Relaxed structures from a DFT study of interstitial Mg at the 90° Shockley partial in Si (Fd-3m)

They can include metastable forms and reference structures, such as a clean host or a free molecule. Learned potentials proposed many of the starting structures, and made any amorphous part.

The defect in the dipole's cell (MgSi576, charge +1, net moment 1 μB), relaxed in r2SCAN:
577
Lattice="18.8602 -18.9094 0.0129 21.0645 18.9094 -0.0214 0 0 15.3992" pbc="T T T"
Si 19.642 -16.15 0.017
Si 21.83 -15.348 0.019
Si 15.074 -12.994 0.013
Si 21.738 -12.991 0.014
Si 17.294 -12.204 0.016
Si 23.923 -12.162 0.013
Si 10.559 -9.842 0.015
Si 17.258 -9.841 0.012
Si 23.897 -9.821 0.009
Si 19.482 -9.062 0.012
Si 19.505 -6.705 0.013
Si 26.124 -6.701 0.002
Si 8.26 -5.879 0.009
Si 15.071 -5.892 0.006
Si 21.729 -5.924 0.011
Si 28.339 -5.937 0.023
Si 21.815 -3.573 0.013
Si 28.382 -3.59 0.032
Si 15.166 -3.528 0.006
Si 3.681 -2.756 0.019
Si 17.438 -2.757 0.007
Si 24.042 -2.806 0.009
Si 17.731 -0.408 0.015
Si 1.085 0.397 0.029
Si 19.966 0.398 -0.002
Si 20.257 2.746 0.009
Si 34.027 2.708 0.013
Si 7.34 2.791 0.002
Si 13.744 2.895 0.018
Si 22.506 3.544 0.008
Si 15.954 3.604 0.009
Si 36.236 3.552 0.002
Si 16.017 5.939 0.011
Si 22.618 5.902 0.005
Si 29.377 5.923 0.02
Si 18.228 6.707 0.005
Si 24.86 6.683 0.006
Si 31.636 6.673 -0.003
Si 11.643 9.061 -0.008
Si 18.25 9.053 0.006
Si 24.893 9.05 0.003
Si 13.85 9.821 0.026
Si 20.457 9.847 -0.001
Si 27.127 9.835 0.013
Si 20.425 12.202 -0.004
Si 27.104 12.21 0.001
Si 16.027 12.927 -0.009
Si 22.632 12.994 -0.006
Si 22.539 15.353 -0.008
Si 18.114 16.129 -0.011
Si 30.605 -2.876 0.146
Si 3.351 -0.397 0.08
Si 7.63 0.429 0.072
Si 29.33 3.532 0.051
Si 13.83 12.153 0.058
Si 13.347 0.613 0.264
Si 31.211 -0.653 0.661
Si 11.134 0.618 1.256
Si 33.399 -0.61 1.674
Si 11.719 -3.421 1.806
Si 10.578 2.869 1.761
Si 16.328 -16.146 1.942
Si 18.528 -15.344 1.943
Si 18.423 -12.989 1.938
Si 25.024 -12.959 1.923
Si 13.905 -12.248 1.937
Si 20.631 -12.201 1.937
Si 13.895 -9.856 1.929
Si 20.594 -9.846 1.934
Si 27.186 -9.82 1.908
Si 16.134 -9.061 1.94
Si 29.404 -9.097 1.927
Si 9.433 -9.034 1.943
Si 22.802 -9.049 1.936
Si 29.399 -6.777 1.935
Si 16.163 -6.686 1.942
Si 22.825 -6.702 1.934
Si 9.436 -6.63 1.93
Si 18.409 -5.911 1.94
Si 25.041 -5.924 1.929
Si 11.688 -5.819 1.869
Si 25.121 -3.576 1.932
Si 4.834 -3.532 1.948
Si 18.507 -3.548 1.945
Si 33.757 -2.909 1.928
Si 20.755 -2.758 1.937
Si 14.055 -2.7 1.91
Si 21.009 -0.404 1.927
Si 27.571 -0.445 1.882
Si 23.261 0.393 1.902
Si 37.721 0.405 1.918
Si 23.607 2.736 1.924
Si 4.076 2.761 1.934
Si 16.966 2.754 1.939
Si 32.747 3.399 1.924
Si 19.192 3.544 1.936
Si 25.9 3.5 1.933
Si 6.227 3.608 1.905
Si 12.712 3.73 1.923
Si 32.73 5.814 1.92
Si 19.298 5.899 1.931
Si 25.987 5.876 1.92
Si 12.735 6.037 1.932
Si 14.951 6.736 1.936
Si 21.522 6.696 1.93
Si 8.342 6.767 1.863
Si 28.266 9.044 1.939
Si 14.955 9.064 1.947
Si 21.557 9.056 1.927
Si 17.155 9.841 1.931
Si 23.781 9.847 1.926
Si 17.122 12.183 1.93
Si 23.757 12.212 1.923
Si 19.312 12.984 1.923
Si 25.979 13.011 1.926
Si 19.217 15.335 1.916
Si 21.4 16.142 1.916
Si 21.089 18.501 1.927
Si 31.593 -6.016 2.02
Si 27.337 -2.803 1.952
Si 7.058 -2.704 1.956
Si 14.527 -0.372 2.011
Si 4.481 0.415 2
Si 16.744 0.4 1.965
Si 30.397 2.656 2.023
Si 28.244 6.648 1.971
Si 31.578 -3.69 2.09
Si 6.793 -0.338 2.107
Si 29.827 0.318 2.331
Si 11.233 -0.34 3.463
Si 34.268 0.346 3.695
Si 9.469 3.684 3.696
Si 26.087 -9.074 3.841
Si 12.777 -9.028 3.846
Si 12.791 -6.629 3.825
Si 10.659 -2.646 3.754
Si 24.286 -0.415 3.829
Si 36.577 -0.419 3.786
Si 1.107 0.405 3.847
Si 26.5 0.38 3.783
Si 33.989 2.711 3.829
Si 13.685 2.783 3.829
Si 36.214 3.536 3.834
Si 22.629 5.904 3.849
Si 9.45 6.008 3.765
Si 24.875 6.686 3.846
Si 24.912 9.062 3.845
Si 20.416 12.191 3.848
Si 27.147 12.258 3.847
Si 22.622 12.984 3.846
Si 22.521 15.341 3.841
Si 18.112 16.142 3.838
Si 19.649 -16.146 3.869
Si 21.834 -15.343 3.87
Si 15.067 -13.007 3.858
Si 21.734 -12.993 3.863
Si 17.291 -12.213 3.861
Si 23.926 -12.196 3.858
Si 10.549 -9.865 3.862
Si 23.888 -9.854 3.857
Si 17.262 -9.848 3.859
Si 19.487 -9.063 3.859
Si 19.517 -6.704 3.858
Si 26.088 -6.748 3.853
Si 28.302 -6.043 3.854
Si 15.052 -5.87 3.865
Si 21.74 -5.91 3.858
Si 8.323 -5.799 3.864
Si 28.32 -3.735 3.864
Si 21.839 -3.556 3.855
Si 34.822 -3.617 3.884
Si 15.122 -3.494 3.872
Si 8.311 -3.385 3.854
Si 3.656 -2.766 3.864
Si 24.066 -2.767 3.852
Si 17.414 -2.746 3.871
Si 3.338 -0.405 3.871
Si 17.709 -0.397 3.93
Si 13.429 0.426 3.903
Si 19.975 0.395 3.886
Si 20.268 2.745 3.859
Si 26.984 2.702 3.88
Si 7.295 2.893 3.857
Si 22.518 3.54 3.851
Si 15.902 3.552 3.86
Si 29.363 5.824 3.91
Si 15.994 5.904 3.861
Si 31.612 6.64 3.853
Si 18.209 6.685 3.855
Si 11.642 6.773 3.853
Si 18.24 9.034 3.852
Si 11.637 9.093 3.86
Si 13.856 9.814 3.878
Si 20.447 9.835 3.852
Si 27.149 9.867 3.857
Si 13.841 12.137 3.911
Si 16.021 12.95 3.862
Si 30.458 -2.879 4.021
Si 29.319 3.422 3.975
Si 7.705 0.604 4.123
Si 29.892 -0.638 4.557
Si 9.908 0.609 5.125
Si 27.676 -0.62 5.528
Si 10.446 2.853 5.629
Si 11.708 -3.433 5.74
Si 33.415 -0.437 5.716
Si 37.702 0.396 5.706
Si 8.357 6.747 5.715
Si 21.107 18.509 5.742
Si 16.301 -16.155 5.785
Si 18.509 -15.356 5.791
Si 18.414 -12.998 5.789
Si 25.023 -12.945 5.797
Si 13.942 -12.204 5.782
Si 20.623 -12.209 5.789
Si 20.586 -9.854 5.787
Si 13.915 -9.828 5.77
Si 27.193 -9.83 5.762
Si 22.793 -9.063 5.781
Si 29.397 -9.065 5.795
Si 9.431 -9.044 5.788
Si 16.15 -9.048 5.782
Si 16.178 -6.681 5.779
Si 22.812 -6.717 5.784
Si 29.393 -6.743 5.803
Si 9.434 -6.643 5.785
Si 31.598 -6.004 5.842
Si 18.423 -5.908 5.783
Si 25.022 -5.949 5.778
Si 11.681 -5.83 5.763
Si 18.527 -3.55 5.782
Si 25.08 -3.614 5.782
Si 4.819 -3.549 5.78
Si 27.289 -2.903 5.771
Si 20.777 -2.756 5.783
Si 33.703 -2.799 5.783
Si 7.028 -2.707 5.77
Si 14.015 -2.695 5.82
Si 21.06 -0.407 5.794
Si 4.321 0.409 5.821
Si 23.3 0.4 5.778
Si 16.953 2.748 5.788
Si 23.599 2.749 5.782
Si 4.08 2.772 5.782
Si 19.188 3.537 5.781
Si 25.87 3.53 5.784
Si 32.859 3.513 5.785
Si 6.237 3.63 5.801
Si 12.658 3.585 5.756
Si 12.703 5.93 5.764
Si 19.297 5.895 5.779
Si 25.975 5.896 5.779
Si 32.786 5.886 5.774
Si 14.916 6.694 5.785
Si 21.524 6.686 5.776
Si 28.231 6.665 5.806
Si 14.937 9.033 5.799
Si 21.557 9.047 5.774
Si 28.261 9.052 5.784
Si 17.145 9.812 5.777
Si 23.781 9.834 5.772
Si 17.123 12.154 5.773
Si 23.752 12.199 5.767
Si 19.307 12.984 5.771
Si 25.972 12.996 5.77
Si 19.218 15.341 5.765
Si 21.405 16.146 5.766
Si 31.576 -3.68 5.896
Si 6.529 -0.373 5.883
Si 16.581 0.406 5.852
Si 30.637 2.68 5.883
Si 14.26 -0.333 5.95
Si 31.234 0.374 6.174
Si 9.814 -0.372 7.309
Si 26.765 0.337 7.546
Si 10.407 -2.679 7.597
Si 24.446 -0.414 7.647
Si 34.52 0.371 7.601
Si 9.465 3.676 7.588
Si 9.441 5.998 7.642
Si 19.642 -16.15 7.716
Si 21.83 -15.348 7.718
Si 15.073 -12.994 7.712
Si 21.739 -12.991 7.713
Si 17.294 -12.201 7.716
Si 23.924 -12.162 7.713
Si 10.551 -9.86 7.715
Si 17.262 -9.837 7.712
Si 23.897 -9.821 7.709
Si 19.487 -9.054 7.712
Si 12.786 -9.049 7.697
Si 26.105 -9.04 7.687
Si 12.814 -6.664 7.675
Si 19.516 -6.694 7.713
Si 26.124 -6.701 7.703
Si 8.26 -5.881 7.709
Si 15.069 -5.895 7.706
Si 21.744 -5.905 7.71
Si 28.336 -5.933 7.724
Si 28.38 -3.587 7.733
Si 34.81 -3.638 7.682
Si 8.185 -3.508 7.698
Si 15.166 -3.53 7.705
Si 21.847 -3.547 7.712
Si 3.681 -2.756 7.718
Si 17.44 -2.757 7.707
Si 24.081 -2.756 7.705
Si 17.737 -0.408 7.715
Si 36.728 -0.414 7.661
Si 1.087 0.398 7.727
Si 19.977 0.395 7.699
Si 20.26 2.744 7.708
Si 27.024 2.696 7.668
Si 34.018 2.706 7.711
Si 7.34 2.791 7.701
Si 13.743 2.895 7.718
Si 29.33 3.438 7.74
Si 22.51 3.541 7.708
Si 15.953 3.604 7.709
Si 36.227 3.551 7.702
Si 29.365 5.834 7.718
Si 16.016 5.939 7.71
Si 22.62 5.9 7.705
Si 31.611 6.648 7.697
Si 11.645 6.741 7.684
Si 18.228 6.707 7.704
Si 24.863 6.68 7.705
Si 24.894 9.047 7.702
Si 11.642 9.064 7.692
Si 18.25 9.053 7.704
Si 13.849 9.822 7.724
Si 20.457 9.846 7.698
Si 27.129 9.83 7.71
Si 20.425 12.202 7.695
Si 27.104 12.206 7.699
Si 16.021 12.936 7.687
Si 22.632 12.994 7.693
Si 22.539 15.353 7.69
Si 18.106 16.131 7.687
Si 3.352 -0.397 7.779
Si 7.63 0.429 7.771
Si 13.827 12.154 7.754
Si 30.593 -2.855 7.855
Si 13.345 0.614 7.965
Si 31.136 -0.612 8.36
Si 11.133 0.618 8.956
Si 33.341 -0.612 9.357
Si 11.718 -3.422 9.505
Si 10.578 2.869 9.461
Si 16.327 -16.146 9.638
Si 18.528 -15.344 9.642
Si 18.425 -12.988 9.637
Si 25.024 -12.96 9.623
Si 13.9 -12.251 9.636
Si 20.632 -12.198 9.636
Si 13.894 -9.859 9.629
Si 20.597 -9.843 9.633
Si 27.185 -9.82 9.608
Si 16.133 -9.061 9.639
Si 29.402 -9.095 9.628
Si 9.432 -9.036 9.641
Si 22.805 -9.044 9.635
Si 29.396 -6.774 9.635
Si 16.165 -6.685 9.642
Si 22.831 -6.694 9.634
Si 9.436 -6.632 9.629
Si 18.412 -5.909 9.639
Si 25.046 -5.912 9.628
Si 11.687 -5.821 9.568
Si 25.135 -3.56 9.631
Si 4.835 -3.533 9.647
Si 18.515 -3.545 9.643
Si 33.749 -2.902 9.624
Si 20.766 -2.755 9.634
Si 14.055 -2.7 9.609
Si 21.043 -0.404 9.618
Si 27.608 -0.428 9.59
Si 23.315 0.389 9.572
Si 37.72 0.404 9.606
Si 23.621 2.738 9.622
Si 4.076 2.761 9.633
Si 16.967 2.754 9.638
Si 32.736 3.391 9.627
Si 19.194 3.544 9.635
Si 25.911 3.497 9.613
Si 6.227 3.608 9.605
Si 12.712 3.73 9.622
Si 32.725 5.806 9.618
Si 19.299 5.898 9.63
Si 25.99 5.873 9.62
Si 12.735 6.038 9.631
Si 14.95 6.737 9.635
Si 21.524 6.695 9.629
Si 8.342 6.767 9.563
Si 28.268 9.036 9.635
Si 14.955 9.064 9.644
Si 21.557 9.055 9.626
Si 17.155 9.841 9.628
Si 23.781 9.846 9.624
Si 17.122 12.183 9.622
Si 23.757 12.211 9.622
Si 19.312 12.985 9.62
Si 25.979 13.011 9.623
Si 19.216 15.335 9.61
Si 21.4 16.142 9.613
Si 21.089 18.501 9.622
Si 31.592 -6.02 9.717
Si 27.351 -2.784 9.66
Si 7.058 -2.704 9.655
Si 14.526 -0.373 9.709
Si 4.481 0.415 9.7
Si 16.744 0.4 9.661
Si 30.388 2.654 9.725
Si 28.25 6.638 9.654
Si 31.577 -3.697 9.779
Si 6.794 -0.338 9.806
Si 29.804 0.351 10.013
Si 11.233 -0.34 11.162
Si 34.277 0.34 11.356
Si 9.468 3.684 11.396
Si 26.088 -9.07 11.541
Si 12.779 -9.026 11.545
Si 12.792 -6.627 11.524
Si 10.659 -2.646 11.453
Si 24.291 -0.414 11.532
Si 36.585 -0.42 11.476
Si 1.106 0.405 11.543
Si 26.5 0.39 11.473
Si 33.993 2.703 11.521
Si 13.685 2.783 11.528
Si 22.522 3.538 11.547
Si 36.216 3.534 11.533
Si 22.63 5.902 11.55
Si 9.45 6.008 11.465
Si 31.614 6.645 11.549
Si 24.876 6.687 11.542
Si 18.24 9.035 11.55
Si 24.911 9.063 11.545
Si 27.149 9.868 11.55
Si 20.416 12.191 11.546
Si 27.147 12.259 11.544
Si 22.622 12.984 11.544
Si 22.521 15.341 11.538
Si 18.116 16.141 11.534
Si 19.649 -16.146 11.567
Si 21.835 -15.342 11.569
Si 15.068 -13.009 11.555
Si 21.735 -12.992 11.562
Si 17.291 -12.213 11.56
Si 23.927 -12.195 11.558
Si 10.551 -9.862 11.561
Si 23.889 -9.852 11.556
Si 17.262 -9.849 11.558
Si 19.487 -9.063 11.558
Si 19.517 -6.704 11.558
Si 26.09 -6.742 11.552
Si 28.304 -6.036 11.557
Si 15.053 -5.869 11.564
Si 21.741 -5.91 11.558
Si 8.323 -5.799 11.562
Si 28.327 -3.725 11.568
Si 21.841 -3.556 11.556
Si 34.83 -3.626 11.565
Si 15.124 -3.492 11.57
Si 8.311 -3.385 11.553
Si 3.656 -2.766 11.562
Si 24.067 -2.765 11.551
Si 17.415 -2.745 11.567
Si 3.337 -0.406 11.569
Si 17.714 -0.396 11.622
Si 13.429 0.426 11.601
Si 19.983 0.394 11.571
Si 20.271 2.745 11.557
Si 26.985 2.709 11.574
Si 7.295 2.893 11.556
Si 15.902 3.553 11.558
Si 29.364 5.841 11.608
Si 15.994 5.905 11.56
Si 18.21 6.685 11.553
Si 11.642 6.772 11.553
Si 11.638 9.092 11.559
Si 13.857 9.811 11.577
Si 20.447 9.835 11.551
Si 13.844 12.133 11.605
Si 16.025 12.943 11.557
Si 30.472 -2.881 11.718
Si 29.315 3.444 11.662
Si 7.704 0.604 11.823
Si 29.927 -0.628 12.215
Si 9.907 0.609 12.824
Si 27.667 -0.599 13.225
Si 10.446 2.852 13.328
Si 11.709 -3.43 13.439
Si 33.518 -0.471 13.402
Si 37.705 0.396 13.4
Si 8.357 6.747 13.415
Si 21.109 18.508 13.44
Si 16.305 -16.156 13.483
Si 18.512 -15.356 13.49
Si 18.414 -12.998 13.488
Si 25.023 -12.945 13.496
Si 13.946 -12.204 13.481
Si 20.623 -12.209 13.488
Si 20.586 -9.854 13.486
Si 13.915 -9.827 13.469
Si 27.194 -9.829 13.46
Si 22.794 -9.062 13.48
Si 29.399 -9.067 13.494
Si 9.432 -9.038 13.486
Si 16.15 -9.049 13.481
Si 16.177 -6.682 13.478
Si 22.812 -6.717 13.484
Si 29.397 -6.744 13.501
Si 9.435 -6.638 13.484
Si 31.605 -6.012 13.541
Si 18.42 -5.91 13.481
Si 25.024 -5.945 13.478
Si 11.682 -5.827 13.462
Si 18.522 -3.552 13.48
Si 25.081 -3.608 13.482
Si 4.819 -3.549 13.479
Si 27.294 -2.893 13.48
Si 20.769 -2.76 13.48
Si 33.726 -2.832 13.479
Si 7.028 -2.707 13.47
Si 14.016 -2.694 13.519
Si 21.041 -0.409 13.49
Si 4.319 0.408 13.52
Si 16.584 0.407 13.546
Si 23.271 0.4 13.464
Si 16.954 2.748 13.486
Si 23.595 2.747 13.485
Si 4.08 2.772 13.482
Si 19.189 3.538 13.478
Si 25.863 3.539 13.467
Si 32.879 3.515 13.485
Si 6.236 3.63 13.5
Si 12.659 3.584 13.455
Si 12.704 5.929 13.463
Si 19.296 5.896 13.478
Si 25.974 5.904 13.481
Si 32.789 5.892 13.469
Si 14.917 6.693 13.485
Si 21.524 6.687 13.474
Si 28.226 6.687 13.494
Si 14.938 9.032 13.499
Si 21.557 9.048 13.473
Si 28.259 9.067 13.483
Si 17.147 9.811 13.476
Si 23.781 9.835 13.471
Si 17.125 12.152 13.471
Si 23.752 12.2 13.467
Si 19.309 12.983 13.47
Si 25.972 12.996 13.468
Si 19.221 15.34 13.463
Si 21.407 16.145 13.465
Si 31.589 -3.69 13.586
Si 6.527 -0.373 13.583
Si 14.262 -0.333 13.647
Si 30.638 2.708 13.563
Si 31.35 0.36 13.793
Si 9.814 -0.371 15.009
Mg 29.127 0.847 15.133
Si 10.408 -2.678 15.296
Si 26.574 0.319 15.256
Si 34.549 0.378 15.306
Si 9.465 3.676 15.288
Si 9.442 5.998 15.342
Si 12.793 -9.04 15.396
Si 26.106 -9.041 15.386
Si 12.817 -6.657 15.374
Si 34.822 -3.649 15.388
Si 8.185 -3.506 15.398
Si 24.296 -0.473 15.371
Si 36.751 -0.415 15.365
Si 26.992 2.722 15.368
Si 11.646 6.739 15.383
